Relaxed structures: amorphous As27Ge22Se42Te9

A learned potential made each cell by melting and quenching, and DFT then relaxed it at 0 K.

A cell of the glass, with its volume free (As26Ge21Se41Te9), relaxed in r2SCAN+rVV10:
97
Lattice="14.0721 0 0 0 14.0721 0 0 0 14.0721" pbc="T T T"
Ge 8.982 10.434 0.325
Se 9.47 1.576 0.394
Se 2.77 2.143 0.5
Se 6.133 3.48 0.494
As 2.91 9.396 0.504
Ge 1.423 4.339 0.554
As 1.587 11.543 0.694
Te 13.034 0.959 0.793
Ge 12.012 10.985 0.767
Se 10.676 9.064 1.397
Ge 6.769 13.283 1.442
Te 12.752 5.082 1.783
Se 3.207 5.673 1.762
As 1.458 0.809 1.896
As 13.964 8.476 2.103
Se 7.529 11.1 2.104
Se 4.47 13.263 2.172
As 8.436 0.798 2.429
Ge 7.234 2.994 2.526
Se 9.027 4.623 2.638
Ge 12.829 2.704 2.803
Ge 1.996 7.37 2.801
Se 3.6 9.209 2.813
Se 12.737 11.923 2.813
As 0.751 10.711 2.889
Se 6.844 7.935 3.615
Se 0.894 2.342 3.734
As 11.332 6.581 3.721
Se 11.198 1.723 4.221
As 13.206 8.117 4.449
As 4.732 12.37 4.395
Ge 9.858 3.653 4.624
Ge 6.224 3.83 4.603
Ge 9.077 7.969 4.687
Se 1.002 6.618 4.846
Se 6.386 14.056 4.909
Se 4.036 3.013 4.997
Se 9.874 10.311 5.064
Se 2.726 13.623 5.132
Ge 6.28 6.288 5.25
Se 11.367 5.189 5.668
Se 8.035 2.915 5.987
Se 13.331 12.455 6.219
Se 2.074 9.88 6.356
Se 9.875 13.412 6.387
As 4.276 7.18 6.495
Ge 1.559 12.157 6.633
Se 7.167 10.699 6.689
Ge 7.567 13.032 6.724
As 11.003 9.31 6.898
Ge 4.369 1.531 6.975
As 1.56 4.548 7.146
Te 8.077 6.981 7.116
As 0.332 9.039 7.762
As 12.666 10.914 7.923
Te 1.774 2.094 7.958
As 5.262 10.343 8.13
Te 5.472 3.914 8.183
As 3.493 5.651 8.286
As 5.812 7.878 8.314
Ge 9.625 0.587 8.411
Se 10.324 2.837 8.39
Se 7.28 0.202 8.738
Te 13.573 5.053 8.832
Se 2.251 12.925 8.777
Se 9.577 9.664 8.869
As 12.13 1.97 9.884
As 11.343 8.36 9.895
Se 11.012 13.857 10.116
Te 10.44 5.923 10.16
As 0.976 9.254 10.225
Se 6.267 11.054 10.218
Se 3.307 8.662 10.326
Ge 1.225 11.654 10.524
Ge 2.209 2.281 10.617
Ge 5.477 3.251 10.721
As 1.038 6.185 10.684
Se 4.308 1.221 10.975
Se 7.764 2.799 11.198
Se 0.526 0.929 11.544
Ge 4.385 10.456 11.513
Se 13.247 12.05 11.731
Se 4.562 5.12 11.872
Se 11.416 2.976 11.952
As 2.252 4.405 11.984
Se 2.95 12.271 12.035
As 10.919 8.786 12.287
As 8.406 9.217 12.318
As 10.533 6.362 12.781
Te 13.713 6.673 12.769
Ge 13.671 2.828 12.946
Se 6.495 13.693 13.189
Ge 7.406 1.853 13.356
Te 7.932 6.919 13.399
As 13.926 10.384 13.369
Se 5.123 9.864 13.683
Se 10.357 12.3 13.768

A cell of the glass, with its volume free (As28Ge23Se43Te9), relaxed in r2SCAN+rVV10:
103
Lattice="14.4648 0 0 0 14.4648 0 0 0 14.4648" pbc="T T T"
Se 1 5.721 0.017
As 10.083 0.033 0.251
Se 13.788 0.957 0.288
As 8.279 7.185 0.401
Se 3.708 11.961 0.457
Se 13.174 11.688 0.722
Se 12.302 7.906 1.028
As 2.945 4.824 1.184
Ge 5.321 13.531 1.228
Te 4.577 6.989 1.28
Se 6.344 10.221 1.396
As 7.412 12.583 2.165
As 13.417 0.723 2.643
Se 7.976 0.799 2.552
Se 11.521 2.25 2.813
Te 9.58 5.265 2.849
Se 4.201 0.364 2.933
Se 5.736 3.709 2.881
Ge 10.817 7.479 2.858
Te 0.868 2.503 3.08
As 7.303 8.788 3.169
Se 0.68 6.32 3.27
Se 9.573 9.503 3.302
Ge 9.938 0.891 3.911
Ge 13.61 4.405 3.868
Ge 6.159 1.662 4.227
Se 4.338 10.722 4.164
Se 0.158 9.934 4.362
Ge 4.006 13.064 4.623
Se 10.977 13.376 4.65
As 2.858 4.487 4.673
As 6.228 5.308 4.651
As 6.652 10.54 4.855
Ge 14.403 7.679 5.005
Ge 11.175 4.844 5.062
Se 4.166 6.442 5.091
Se 11.917 7.38 5.095
Se 1.734 13.403 5.109
Se 9.041 2.126 5.733
As 3.865 2.825 6.305
As 13.934 11.195 6.345
As 9.263 13.097 6.343
Te 5.774 13.725 6.34
Se 13.754 4.116 6.406
Se 6.074 3.801 6.532
Ge 1.453 4.995 6.614
Se 6.563 8.838 6.589
As 10.055 10.796 6.617
As 1.799 11.801 6.935
Te 9.079 5.725 6.955
Se 1.216 7.369 6.983
As 11.038 1.918 7.088
Ge 8.168 9.964 7.958
As 5.034 11.706 7.957
Se 2.755 3.812 8.207
Te 13.575 9.623 8.409
As 10.191 14.364 8.36
Ge 9.912 3.697 8.509
As 10.691 7.127 8.531
Se 12.324 13.294 8.492
Ge 11.448 11.073 8.613
Se 4.93 1.075 8.962
Te 1.44 13.373 8.995
Se 8.027 2.394 9.076
Se 7.119 11.788 9.135
Ge 4.004 13.357 9.502
Se 3.539 9.179 9.588
As 9.002 8.528 9.774
Te 6.495 5.842 10.057
As 10.482 5.33 10.259
As 12.922 5.214 10.46
Se 10.34 10.371 10.605
Se 2.136 5.964 10.693
Ge 6.974 3.437 10.93
As 4.845 2.137 11.123
Se 11.496 1.636 11.194
Se 8.159 14.184 11.308
Ge 3.306 7.936 11.482
As 4.656 12.582 11.734
Se 12.803 12.99 11.874
Se 0.604 2.602 11.97
Se 13.156 7.049 11.98
Ge 5.926 0.188 12.143
Ge 12.825 3.425 12.136
Ge 5.602 7.23 12.135
Se 6.528 9.467 12.059
As 1.51 11.144 12.097
Ge 9.515 1.244 12.581
Ge 1.811 4.592 12.578
Se 9.527 6.899 12.84
Se 8.333 3.301 12.933
As 13.636 10.929 12.9
As 2.664 13.171 13.108
Se 3.782 3.744 13.629
Te 2.13 9.103 13.555
Ge 11.673 6.4 13.741
As 6.293 5.928 14.119
Ge 7.764 9.405 14.057
Ge 12.341 13.632 14.09
Se 9.703 10.778 14.165
As 8.352 12.751 14.238
Se 11.974 4.096 14.27
Se 5.974 0.934 14.399

A cell of the glass, with its volume free (As26Ge21Se41Te9), relaxed in r2SCAN+rVV10:
97
Lattice="14.212 0 0 0 14.212 0 0 0 14.212" pbc="T T T"
Se 1.216 2.504 0.196
As 8.072 11.256 0.402
Ge 13.899 0.789 0.838
As 2.755 8.834 1.02
Se 11.671 11.637 1.12
Se 4.465 11.824 1.21
Se 0.986 13.044 1.163
Se 7.716 7.338 1.408
Se 7.035 3.893 1.541
As 9.558 12.616 1.935
As 4.98 2.703 2.003
Ge 4.955 9.599 2.068
As 7.472 9.607 2.169
Se 5.791 0.486 2.36
Se 10.656 4.969 2.56
Se 3.791 6.048 2.629
Se 13.123 7.941 2.675
Se 12.712 1.321 2.889
Ge 9.492 7.016 2.958
Te 0.418 4.371 3.348
As 11.012 8.931 3.317
As 7.915 0.865 3.412
Ge 12.553 5.799 3.706
Se 1.405 10.551 3.885
Ge 1.904 6.41 4.027
As 9.287 11.406 4.108
Te 2.087 0.919 4.241
As 13.903 13.973 4.32
Se 4.981 3.099 4.452
Se 5.104 9.299 4.491
Ge 5.126 5.698 4.693
As 7.428 12.983 4.691
Se 11.615 11.929 4.804
As 0.532 8.523 4.884
As 7.322 2.797 5.07
Se 8.634 7.155 5.186
Ge 3.266 10.452 5.371
As 10.729 8.227 5.751
As 10.404 0.701 5.942
Se 12.254 6.361 6.006
Se 10.447 3.096 6.096
Se 2.892 5.447 6.069
Se 4.388 12.354 6.228
Ge 2.787 14.105 6.505
Ge 13.588 0.524 6.705
Ge 8.197 14.097 6.763
Se 6.726 1.696 7.124
As 0.134 2.89 7.114
Se 2.115 9.146 7.095
Ge 11.297 11.88 7.189
Se 5.823 7.613 7.287
As 9.004 10.887 7.508
Ge 3.551 7.221 7.578
Se 0.944 13.122 7.56
Se 3.659 1.766 7.787
As 11.554 14.209 7.989
Se 12.965 10.551 8.211
Ge 10.685 3.594 8.42
Se 8.133 12.799 8.763
Se 1.65 2.241 8.904
Se 9.727 5.72 8.904
Se 12.997 3.646 9.005
Se 9.46 9.142 9.024
Se 6.019 4.495 9.535
Se 2.878 6.329 9.667
Te 5.902 8.812 9.657
Se 9.362 2.292 9.912
Ge 11.591 9.737 9.984
Ge 8.283 4.408 10.26
Se 3.558 12.262 10.272
Ge 5.115 6.51 10.579
Se 12.869 7.828 10.577
As 5.97 0.844 10.721
As 3.757 1.723 11.488
Te 10.943 11.672 11.579
Se 14.033 13.875 11.705
As 0.448 5.285 11.783
As 5.224 12.943 11.843
As 2.059 11.075 11.87
As 0.281 2.926 12.124
Se 8.345 5.168 12.524
Se 12.187 2.765 12.707
Te 5.933 9.302 12.717
Te 7.567 1.089 12.808
Te 4.258 3.794 12.972
As 5.161 6.787 13.043
Ge 12.878 8.111 12.963
Ge 1.675 13.193 13.074
As 12.295 0.412 13.202
As 3.819 0.155 13.371
Ge 6.84 3.504 13.382
Te 2.54 6.872 13.502
Ge 3.673 10.395 13.626
Se 10.584 8.119 13.683
Se 13.544 5.985 13.788
Ge 10.272 10.458 13.788
Te 14.137 10.078 14.008

A cell of the glass, with its volume free (As28Ge23Se43Te9), relaxed in r2SCAN+rVV10:
103
Lattice="14.3553 0 0 0 14.3553 0 0 0 14.3553" pbc="T T T"
Se 1.445 1.674 0.102
Te 10.491 2.531 0.122
As 0.252 5.349 0.103
As 1.886 9.173 0.151
Se 4.393 13.433 0.313
Ge 12.001 9.09 0.522
As 10.637 12.93 0.559
Ge 10.38 5.592 0.873
Se 4.621 6.923 0.909
Se 9.841 8.113 1.062
Se 8.908 11.429 1.355
Se 4.671 2.677 1.543
Ge 9.755 0.605 1.646
As 7.388 0.014 1.702
Te 5.985 10.262 1.866
Se 1.752 5.439 2.08
As 2.834 13.322 2.093
As 2.598 1.641 2.159
Se 12.761 10.197 2.517
Se 13.71 13.897 2.516
Ge 4.193 8.564 2.604
Se 1.948 9.44 2.564
Ge 11.832 12.392 2.583
As 13.373 3.124 2.683
As 6.137 1.575 3.177
As 7.73 3.439 3.316
As 8.05 12.586 3.295
As 1.352 3.525 3.425
As 5.891 5.15 3.59
Se 7.68 6.797 3.82
Se 4.419 12.98 3.812
As 10.41 1.071 3.93
As 12.911 1.121 4.124
Se 13.503 6.912 4.086
As 10.276 13.028 4.46
Ge 12.901 4.645 4.566
Se 10.569 4.983 4.851
Se 4.146 7.77 4.875
Se 10.185 8.942 4.857
Ge 6.47 8.095 5.406
As 3.249 11.49 5.365
Ge 11.518 7.133 5.452
Se 1.099 12.576 5.519
As 7.608 3.278 5.826
Se 5.395 4.223 5.807
Se 7.061 10.31 5.859
Se 7.071 0.901 6.025
Se 0.69 2.117 6.835
Ge 14.004 4.3 6.79
As 12.182 13.878 6.939
As 1.49 5.997 7.012
Ge 9.05 9.28 7.066
Se 10.902 1.561 7.158
Se 4.556 12.342 7.218
Se 7.491 7.034 7.355
As 3.498 0.116 7.529
Ge 8.747 0.664 7.689
Te 0.09 8.057 7.742
Ge 1.358 13.313 7.782
As 12 7.104 7.92
Se 8.872 12.706 8.125
As 13.933 0.591 8.41
Se 12.31 4.781 8.402
Se 4.385 9.018 8.76
Te 11.876 10.515 8.974
As 11.087 13.013 9.027
Se 2.541 5.282 9.057
Se 1.538 11.326 9.153
Ge 6.535 8.195 9.313
Se 8.115 2.119 9.477
Ge 4.023 0.218 9.932
Te 9.014 5.788 9.937
Se 4.41 2.536 10.234
Se 8.051 9.716 10.219
As 13.801 11.876 10.186
Se 5.91 13.212 10.459
Se 11.366 2.478 10.736
Se 0.783 2.669 10.742
As 0.767 5.091 10.675
As 3.673 8.107 10.912
Ge 7.426 0.54 11.107
Te 5.849 6.426 11.071
Ge 9.785 8.077 11.194
Se 2.339 13.799 11.435
Se 14.188 8.147 11.811
Se 9.172 13.529 11.969
Ge 9.59 4.35 12.158
Ge 13.793 10.431 12.191
As 13.292 2.623 12.264
Ge 10.757 0.884 12.43
Te 4.603 10.017 12.496
As 4.658 2.682 12.598
Te 2.325 5.496 12.806
Te 13.145 14.334 12.758
Se 6.89 1.845 13.003
Se 11.493 5.75 12.967
Se 11.53 10.495 12.989
Ge 3.269 0.681 13.231
Ge 8.295 7.645 13.352
Se 0.876 11.293 13.887
Se 8.05 5.381 14.205
Ge 14.136 7.826 14.228
Ge 6.046 8.598 14.16

A cell of the glass, with its volume free (As26Ge21Se41Te9), relaxed in r2SCAN+rVV10:
97
Lattice="14.1023 0 0 0 14.1023 0 0 0 14.1023" pbc="T T T"
As 9.918 6.962 0.2
As 1.07 5.429 0.421
Se 12.775 5.068 0.683
Se 3.381 10.804 0.719
Ge 4.654 12.778 1.02
As 12.218 7.355 1.095
Se 4.217 3.933 1.247
Se 7.075 2.081 1.292
As 6.784 8.353 1.435
As 9.192 8.999 1.416
As 13.997 13.358 1.609
As 9.437 1.959 1.792
As 1.904 3.531 1.802
Se 3.243 0.385 1.886
Se 1.197 7.452 2.041
Se 6.644 12.332 2.251
Se 13.011 1.266 2.595
Se 6.687 6.269 2.593
As 2.152 10.869 2.773
As 3.347 6.811 2.905
Te 12.418 11.709 2.892
Ge 6.136 10.125 3.079
As 1.74 13.276 3.298
Te 10.33 7.863 3.504
Te 9.268 0.134 3.727
Ge 2.148 4.809 3.862
Te 9.333 3.505 3.969
Ge 8.551 5.995 4.021
Ge 11.813 13.949 4.105
Ge 4.024 10.349 4.302
Te 13.683 5.026 4.423
Se 7.713 9.717 4.799
Se 3.65 8.054 5.011
As 5.758 3.255 5.139
As 13.991 8.631 5.173
Se 0.64 10.874 5.599
Te 4.071 13.877 5.612
Te 3.159 3.245 5.712
Se 8.133 6.076 6.379
Se 12.637 13.925 6.396
As 5.78 5.372 6.529
As 11.953 9.149 6.516
As 4.533 11.501 6.456
Ge 1.58 7.253 6.566
As 6.995 10.975 6.674
As 13.848 4.096 6.865
Te 9.25 12.395 6.875
Se 8.604 2.246 7.036
Se 11.507 3.648 7.117
Se 11.306 6.919 7.127
As 6.205 2.02 7.31
Ge 2.466 0.605 7.695
As 13.52 6.313 7.89
Ge 0.907 10.365 7.88
Ge 11.721 1.456 7.962
Se 2.454 8.708 8.368
As 6.212 8.845 8.479
Se 5.84 4.07 8.567
Se 12.838 9.773 8.687
Se 1.055 12.625 8.716
As 9.441 1.01 8.904
Se 8.619 8.858 8.906
Ge 8.917 11.216 9.212
Se 4.121 0.21 9.576
Se 2.345 3.867 9.62
Se 13.3 1.307 9.744
Se 8.954 5.088 9.717
Se 5.306 7.008 9.745
Se 6.939 12.404 9.873
Ge 13.035 5.503 10.166
Ge 5.843 10.382 10.381
Ge 0.188 3.408 10.47
Ge 2.725 12.675 10.452
Ge 9.208 2.876 10.62
Se 10.445 11.332 11.038
Ge 10.781 5.548 11.144
Se 3.612 10.61 11.165
Se 7.009 2.088 11.348
Se 0.263 7.095 11.38
Ge 3.301 2.833 11.707
As 13.547 12.116 11.687
As 10.24 13.646 11.722
As 10.407 7.85 11.995
Ge 5.677 7.394 12.079
Se 6.868 9.433 12.336
Se 10.688 3.501 12.429
Se 1.438 13.248 12.38
As 12.756 8.134 12.777
Te 0.749 2.757 12.902
Se 6.599 5.396 12.911
Se 5.174 13.672 12.978
Ge 4.184 4.913 13.08
Se 12.217 13.558 13.087
Se 3.586 7.321 13.17
Se 13.716 10.244 13.338
Ge 7.149 0.825 13.352
Se 8.98 13.462 13.752

A cell of the glass, with its volume free (As28Ge23Se43Te9), relaxed in r2SCAN+rVV10:
103
Lattice="14.4891 0 0 0 14.4891 0 0 0 14.4891" pbc="T T T"
Ge 1.444 8.944 0.163
Se 1.38 13.672 0.319
Se 8.104 5.343 0.484
Ge 5.021 8.201 0.736
Te 11.089 13.882 0.667
As 7.802 2.986 0.754
Te 3.536 10.347 0.861
Ge 12.855 1.28 1.05
Te 11.836 3.644 1.165
Te 2.035 2.712 1.45
Te 3.588 6.194 1.415
Ge 3.501 0.444 1.479
Se 7.249 14.163 1.553
As 14.28 9.287 1.94
As 13.292 6.998 1.976
Se 5.776 2.922 2.101
Se 6.72 8.291 2.343
As 14.48 12.948 2.297
Ge 9.365 14.052 2.69
As 11.228 7.868 3.024
Se 5.604 11.727 3.236
As 13.611 0.538 3.262
Se 9.62 11.835 3.587
As 1.248 1.663 3.709
As 1.368 8.551 3.762
As 5.254 9.39 3.888
As 1.873 12.699 3.932
Se 10.852 5.694 4.04
As 6.823 3.056 4.237
Se 2.1 5.005 4.378
Ge 8.608 1.202 4.527
Ge 7.511 11.614 4.67
As 0.234 3.608 4.812
Ge 0.853 10.666 4.845
Ge 12.408 8.702 4.998
Se 12.968 11.02 4.988
Se 4.912 2.069 5.342
Se 14.382 7.394 5.306
Te 10.618 2.659 5.371
Se 7.148 9.369 5.424
Se 5.411 5.877 5.535
Ge 3.786 4.158 5.817
As 0.707 13.513 5.987
Ge 10.855 5.948 6.44
Se 8.558 0.208 6.705
As 2.312 0.727 6.723
As 9.02 4.313 6.742
Se 10.743 8.327 6.689
As 4.189 10.875 6.664
As 7.475 12.583 6.905
As 0.716 2.63 7.091
As 5.078 13.154 7.113
Te 1.649 11.336 7.341
Se 12.797 5.038 7.595
Se 2.534 3.965 7.862
Ge 5.857 6.202 7.885
Se 7.919 7.244 8.045
Se 10.634 11.408 8.073
Ge 7.597 9.781 8.494
As 12.622 9.958 8.581
Se 12.343 0.54 8.686
Se 3.996 7.43 8.67
Ge 4.958 9.642 8.746
Se 5.73 4 8.814
Se 9.624 3.41 8.872
Se 1.989 0.055 9.023
Te 0.606 8.068 9.128
Ge 11.655 12.906 9.571
Te 5.589 13.221 9.72
As 4.098 0.935 9.816
Se 13.603 11.631 10.037
Ge 7.682 3.986 10.134
Ge 12.766 5.048 10.063
As 11.352 8.459 10.2
Se 14.483 3.407 10.494
Se 3.654 10.539 10.616
Ge 13.044 1.501 10.765
Se 7.568 10.13 10.932
As 13.431 7.258 10.956
Se 7.989 6.083 11.174
Ge 2.059 8.855 11.176
Se 7.562 1.933 11.331
Se 10.071 13.362 11.285
As 11.129 4.564 11.912
Ge 9.472 11.102 11.889
Se 3.037 1.013 11.979
Se 11.134 2.2 12.01
Se 2.625 6.659 12.013
Se 13.898 14.208 12.054
Se 11.377 9.736 12.224
Se 0.59 9.976 12.699
Se 4.923 4.303 12.862
Ge 6.685 5.862 13.131
Se 6.018 8.128 13.097
Se 5.596 13.018 13.105
Ge 6.319 2.451 13.297
As 13.022 4.78 13.601
Ge 4.653 0.659 13.696
As 7.866 13.523 13.801
As 0.269 1.154 13.895
As 1.652 6.539 14.198
Se 8.68 11.299 14.155
Se 12.225 6.959 14.312
